Relaxed structures from a DFT study of GaCl3 adsorbed on Si0.5Ge0.5(100)-(2×1), with one H on each dimer atom

They can include metastable forms and reference structures, such as a clean host or a free molecule. Learned potentials proposed many of the starting structures, and made any amorphous part.

A slab (Cl3GaGe28H24Si28), relaxed in r2SCAN+rVV10 with the first 32 atoms held:
84
Lattice="11.0667 0 0 0 11.0667 0 0 0 32" pbc="T T F"
H 3.598 0.842 5.015
H 9.121 0.841 5.006
H 4.704 1.916 5.021
H 10.257 1.954 5.036
H 0.807 3.582 5.037
H 6.372 3.599 5.017
H 1.93 4.685 5.029
H 7.483 4.721 5.046
H 9.133 6.326 5.044
H 3.584 6.371 5
H 4.724 7.489 5.036
H 10.237 7.505 5.044
H 0.831 9.102 5.049
H 6.342 9.119 5.042
H 1.928 10.234 5.017
H 7.467 10.225 5.018
Ge 2.767 0 5.959
Ge 8.3 0 5.959
Si 0 2.767 5.959
Ge 5.533 2.767 5.959
Ge 2.767 5.533 5.959
Si 8.3 5.533 5.959
Si 0 8.3 5.959
Si 5.533 8.3 5.959
Si 1.383 1.383 7.343
Ge 6.917 1.383 7.343
Si 4.15 4.15 7.343
Ge 9.683 4.15 7.343
Si 1.383 6.917 7.343
Si 6.917 6.917 7.343
Ge 4.15 9.683 7.343
Ge 9.683 9.683 7.343
Si 2.726 2.805 8.672
Si 0.052 5.513 8.702
Ge 5.533 5.535 8.722
Ge 2.755 8.278 8.743
Si 8.258 8.301 8.687
Si 5.549 11.044 8.714
Ge 11.064 0.046 8.762
Ge 8.33 2.743 8.787
Ge 4.122 1.385 9.984
Ge 9.661 6.895 9.985
Si 1.374 4.13 10.131
Si 6.932 4.166 10.062
Si 1.398 9.702 10.058
Si 9.713 1.4 10.227
Ge 4.163 6.922 10.226
Ge 6.902 9.658 10.167
Ge 5.53 2.781 11.365
Si 8.275 5.548 11.364
Ge 11.048 8.325 11.359
Si 2.771 11.06 11.359
Si 0.037 2.775 11.568
Ge 2.746 5.481 11.62
Ge 8.328 11.057 11.623
Si 5.546 8.293 11.654
Si 1.462 1.311 12.811
Ge 9.636 4.237 12.842
Si 4.118 9.796 12.844
Ge 6.824 1.433 12.919
Si 6.99 6.828 12.873
Ge 1.261 6.942 12.921
Si 9.757 9.604 12.899
Ge 4.238 4.078 12.967
Ge 2.2 8.92 13.976
Si 0.459 10.64 14.044
Si 4.994 0.484 14.131
Ge 7.798 3.298 14.143
Si 6.094 5.044 14.132
Ge 8.796 7.787 14.135
Ge 3.251 2.191 14.155
Si 10.502 6.044 14.152
H 5.352 0.095 15.521
H 5.801 5.39 15.544
H 10.838 5.643 15.544
H 2.514 8.667 15.548
H 0.177 10.99 15.466
H 2.812 2.518 15.586
H 8.215 2.944 15.578
H 8.403 8.174 15.564
Cl 2.849 5.672 16.107
Cl 5.44 8.219 16.2
Ga 3.428 7.657 16.694
Cl 2.609 8.411 18.503

A slab (Cl3GaGe28H24Si28), relaxed in r2SCAN+rVV10 with the first 32 atoms held:
84
Lattice="11.0667 0 0 0 11.0667 0 0 0 32" pbc="T T F"
H 3.598 0.842 5.015
H 9.121 0.841 5.006
H 4.704 1.916 5.021
H 10.257 1.954 5.036
H 0.807 3.582 5.037
H 6.372 3.599 5.017
H 1.93 4.685 5.029
H 7.483 4.721 5.046
H 9.133 6.326 5.044
H 3.584 6.371 5
H 4.724 7.489 5.036
H 10.237 7.505 5.044
H 0.831 9.102 5.049
H 6.342 9.119 5.042
H 1.928 10.234 5.017
H 7.467 10.225 5.018
Ge 2.767 0 5.959
Ge 8.3 0 5.959
Si 0 2.767 5.959
Ge 5.533 2.767 5.959
Ge 2.767 5.533 5.959
Si 8.3 5.533 5.959
Si 0 8.3 5.959
Si 5.533 8.3 5.959
Si 1.383 1.383 7.343
Ge 6.917 1.383 7.343
Si 4.15 4.15 7.343
Ge 9.683 4.15 7.343
Si 1.383 6.917 7.343
Si 6.917 6.917 7.343
Ge 4.15 9.683 7.343
Ge 9.683 9.683 7.343
Si 2.729 2.806 8.672
Si 0.051 5.513 8.703
Ge 5.532 5.533 8.722
Ge 2.752 8.278 8.743
Si 8.258 8.306 8.686
Si 5.552 11.048 8.715
Ge 11.062 0.044 8.76
Ge 8.331 2.739 8.788
Ge 4.119 1.383 9.985
Ge 9.671 6.91 9.982
Si 1.374 4.128 10.13
Si 6.93 4.16 10.062
Si 1.391 9.701 10.056
Si 9.71 1.394 10.231
Ge 4.163 6.919 10.223
Ge 6.911 9.669 10.169
Si 8.275 5.557 11.342
Si 2.765 11.057 11.349
Ge 5.533 2.773 11.378
Ge 11.048 8.332 11.374
Si 0.051 2.751 11.565
Ge 2.728 5.491 11.618
Si 5.538 8.313 11.635
Ge 8.35 11.047 11.65
Si 1.463 1.282 12.823
Ge 9.676 4.264 12.807
Si 6.994 6.853 12.839
Si 4.078 9.778 12.823
Ge 6.804 1.39 12.946
Ge 1.288 6.989 12.928
Si 9.787 9.607 12.943
Ge 4.212 4.069 12.961
Ge 7.752 3.367 14.006
Si 4.962 0.44 14.14
Si 6.038 5.113 14.11
Si 10.528 6.055 14.141
Ge 8.797 7.778 14.139
Ge 2.276 8.874 14.119
Si 0.526 10.591 14.088
Ge 3.245 2.174 14.167
H 8.301 3.114 15.51
H 5.769 5.486 15.525
H 10.861 5.616 15.526
H 0.223 11.007 15.485
H 5.292 11.038 15.509
H 2.797 2.522 15.591
H 8.364 8.118 15.568
H 2.689 8.529 15.557
Cl 8.3 0.117 16.167
Ga 7.868 2.089 16.907
Cl 5.789 2.562 17.137
Cl 9.258 2.924 18.281

A slab (Cl3GaGe28H24Si28), relaxed in r2SCAN+rVV10 with the first 32 atoms held:
84
Lattice="11.0667 0 0 0 11.0667 0 0 0 32" pbc="T T F"
H 3.598 0.842 5.015
H 9.121 0.841 5.006
H 4.704 1.916 5.021
H 10.257 1.954 5.036
H 0.807 3.582 5.037
H 6.372 3.599 5.017
H 1.93 4.685 5.029
H 7.483 4.721 5.046
H 9.133 6.326 5.044
H 3.584 6.371 5
H 4.724 7.489 5.036
H 10.237 7.505 5.044
H 0.831 9.102 5.049
H 6.342 9.119 5.042
H 1.928 10.234 5.017
H 7.467 10.225 5.018
Ge 2.767 0 5.959
Ge 8.3 0 5.959
Si 0 2.767 5.959
Ge 5.533 2.767 5.959
Ge 2.767 5.533 5.959
Si 8.3 5.533 5.959
Si 0 8.3 5.959
Si 5.533 8.3 5.959
Si 1.383 1.383 7.343
Ge 6.917 1.383 7.343
Si 4.15 4.15 7.343
Ge 9.683 4.15 7.343
Si 1.383 6.917 7.343
Si 6.917 6.917 7.343
Ge 4.15 9.683 7.343
Ge 9.683 9.683 7.343
Si 2.726 2.807 8.676
Si 0.052 5.514 8.703
Ge 5.531 5.532 8.722
Ge 2.754 8.276 8.739
Si 8.26 8.303 8.69
Si 5.551 11.047 8.716
Ge 11.063 0.045 8.76
Ge 8.329 2.741 8.784
Ge 4.122 1.387 9.988
Ge 9.669 6.901 9.986
Si 1.372 4.131 10.137
Si 6.933 4.164 10.06
Si 1.391 9.694 10.052
Si 9.709 1.399 10.225
Ge 4.159 6.918 10.221
Ge 6.907 9.668 10.172
Si 2.774 11.045 11.344
Ge 5.54 2.776 11.377
Si 8.284 5.543 11.351
Ge 11.057 8.318 11.372
Si 0.022 2.777 11.568
Ge 2.72 5.504 11.627
Si 5.538 8.299 11.636
Ge 8.343 11.06 11.64
Si 1.419 1.266 12.784
Si 6.994 6.836 12.831
Si 4.078 9.761 12.834
Ge 6.844 1.445 12.948
Ge 9.629 4.242 12.853
Si 9.781 9.607 12.913
Ge 4.252 4.124 12.957
Ge 1.28 6.987 12.956
Ge 3.292 2.14 13.999
Si 5.023 0.42 14.111
Si 6.099 5.093 14.142
Ge 8.79 7.785 14.117
Ge 2.268 8.878 14.141
Si 0.508 10.587 14.08
Ge 7.791 3.328 14.182
Si 10.508 6.051 14.15
H 5.301 0.043 15.523
H 2.732 2.407 15.495
H 5.773 5.554 15.514
H 8.351 8.159 15.54
H 0.169 11.033 15.462
H 8.224 2.982 15.612
H 10.807 5.649 15.55
H 2.675 8.561 15.585
Cl 2.748 5.414 16.151
Ga 3.168 3.443 16.898
Cl 5.242 2.96 17.135
Cl 1.767 2.62 18.267

A slab (Cl3GaGe28H24Si28), relaxed in r2SCAN+rVV10 with the first 32 atoms held:
84
Lattice="11.0667 0 0 0 11.0667 0 0 0 32" pbc="T T F"
H 3.598 0.842 5.015
H 9.121 0.841 5.006
H 4.704 1.916 5.021
H 10.257 1.954 5.036
H 0.807 3.582 5.037
H 6.372 3.599 5.017
H 1.93 4.685 5.029
H 7.483 4.721 5.046
H 9.133 6.326 5.044
H 3.584 6.371 5
H 4.724 7.489 5.036
H 10.237 7.505 5.044
H 0.831 9.102 5.049
H 6.342 9.119 5.042
H 1.928 10.234 5.017
H 7.467 10.225 5.018
Ge 2.767 0 5.959
Ge 8.3 0 5.959
Si 0 2.767 5.959
Ge 5.533 2.767 5.959
Ge 2.767 5.533 5.959
Si 8.3 5.533 5.959
Si 0 8.3 5.959
Si 5.533 8.3 5.959
Si 1.383 1.383 7.343
Ge 6.917 1.383 7.343
Si 4.15 4.15 7.343
Ge 9.683 4.15 7.343
Si 1.383 6.917 7.343
Si 6.917 6.917 7.343
Ge 4.15 9.683 7.343
Ge 9.683 9.683 7.343
Si 2.721 2.81 8.679
Si 0.053 5.51 8.702
Ge 5.542 5.514 8.718
Ge 2.744 8.3 8.74
Si 8.261 8.301 8.69
Si 5.553 11.044 8.716
Ge 0.014 0.039 8.76
Ge 8.313 2.746 8.785
Ge 4.119 1.383 9.984
Ge 9.668 6.894 9.985
Si 1.365 4.13 10.143
Si 6.909 4.138 10.099
Si 1.417 9.726 10.099
Si 9.714 1.401 10.186
Ge 4.16 6.917 10.167
Ge 6.91 9.667 10.172
Si 2.8 0.037 11.418
Ge 5.489 2.743 11.428
Si 8.281 5.532 11.355
Ge 11.059 8.323 11.362
Ge 8.374 0.001 11.609
Si 0.004 2.752 11.555
Ge 2.746 5.524 11.585
Si 5.53 8.265 11.598
Si 1.41 1.309 12.835
Si 6.993 6.829 12.83
Si 4.078 9.709 12.826
Ge 6.889 1.455 12.94
Ge 9.627 4.229 12.854
Ge 1.294 6.988 12.922
Si 9.786 9.603 12.906
Ge 4.206 4.125 12.958
Si 6.059 5.1 14.133
Si 10.533 6.043 14.125
Ge 8.806 7.77 14.107
Si 0.496 10.59 14.089
Si 5.713 10.804 14.092
Ge 7.777 3.35 14.206
Ge 2.254 8.871 14.154
Ge 2.633 2.796 14.255
H 6.736 9.777 14.428
H 1.566 3.841 14.661
H 5.726 5.564 15.506
H 10.864 5.656 15.526
H 8.384 8.132 15.537
H 0.133 10.993 15.476
H 8.191 2.987 15.637
H 2.666 8.523 15.59
Cl 5.081 0.17 16.081
Ga 3.409 2.072 16.41
Cl 4.799 3.377 17.42
Cl 2.12 0.955 17.719

A slab (Cl3GaGe28H24Si28), relaxed in r2SCAN+rVV10 with the first 32 atoms held:
84
Lattice="11.0667 0 0 0 11.0667 0 0 0 32" pbc="T T F"
H 3.598 0.842 5.015
H 9.121 0.841 5.006
H 4.704 1.916 5.021
H 10.257 1.954 5.036
H 0.807 3.582 5.037
H 6.372 3.599 5.017
H 1.93 4.685 5.029
H 7.483 4.721 5.046
H 9.133 6.326 5.044
H 3.584 6.371 5
H 4.724 7.489 5.036
H 10.237 7.505 5.044
H 0.831 9.102 5.049
H 6.342 9.119 5.042
H 1.928 10.234 5.017
H 7.467 10.225 5.018
Ge 2.767 0 5.959
Ge 8.3 0 5.959
Si 0 2.767 5.959
Ge 5.533 2.767 5.959
Ge 2.767 5.533 5.959
Si 8.3 5.533 5.959
Si 0 8.3 5.959
Si 5.533 8.3 5.959
Si 1.383 1.383 7.343
Ge 6.917 1.383 7.343
Si 4.15 4.15 7.343
Ge 9.683 4.15 7.343
Si 1.383 6.917 7.343
Si 6.917 6.917 7.343
Ge 4.15 9.683 7.343
Ge 9.683 9.683 7.343
Si 5.542 0 8.711
Si 2.742 2.801 8.675
Si 0.035 5.518 8.705
Ge 5.53 5.536 8.723
Ge 2.75 8.281 8.743
Si 8.267 8.282 8.686
Ge 11.06 0.049 8.759
Ge 8.336 2.737 8.792
Ge 4.143 1.411 10.028
Ge 9.644 6.876 10.03
Si 1.367 4.123 10.098
Si 6.933 4.164 10.06
Si 1.392 9.708 10.054
Ge 6.912 9.671 10.113
Si 9.717 1.397 10.24
Ge 4.158 6.919 10.224
Si 2.764 0.003 11.355
Ge 5.585 2.806 11.433
Si 8.245 5.501 11.42
Ge 11.049 8.326 11.362
Si 0.062 2.778 11.563
Ge 2.699 5.479 11.591
Si 5.543 8.352 11.591
Ge 8.327 11.023 11.604
Si 1.463 1.297 12.83
Si 6.988 6.916 12.827
Si 4.076 9.785 12.819
Ge 6.85 1.379 12.942
Ge 9.669 4.22 12.871
Ge 1.278 6.986 12.92
Si 9.777 9.607 12.909
Ge 4.176 4.062 12.959
Si 4.998 0.431 14.13
Si 5.352 5.805 14.095
Ge 8.807 7.793 14.148
Ge 2.262 8.881 14.105
Si 0.508 10.594 14.067
Ge 3.26 2.154 14.192
Si 10.531 6.054 14.155
Ge 8.41 2.677 14.277
H 4.318 6.827 14.421
H 9.475 1.633 14.688
H 10.89 5.667 15.546
H 2.665 8.544 15.548
H 0.178 10.986 15.468
H 5.34 11.03 15.5
H 2.832 2.513 15.619
H 8.367 8.169 15.568
Cl 6.003 5.392 16.081
Ga 7.614 3.422 16.419
Cl 6.167 2.175 17.424
Cl 8.927 4.51 17.731
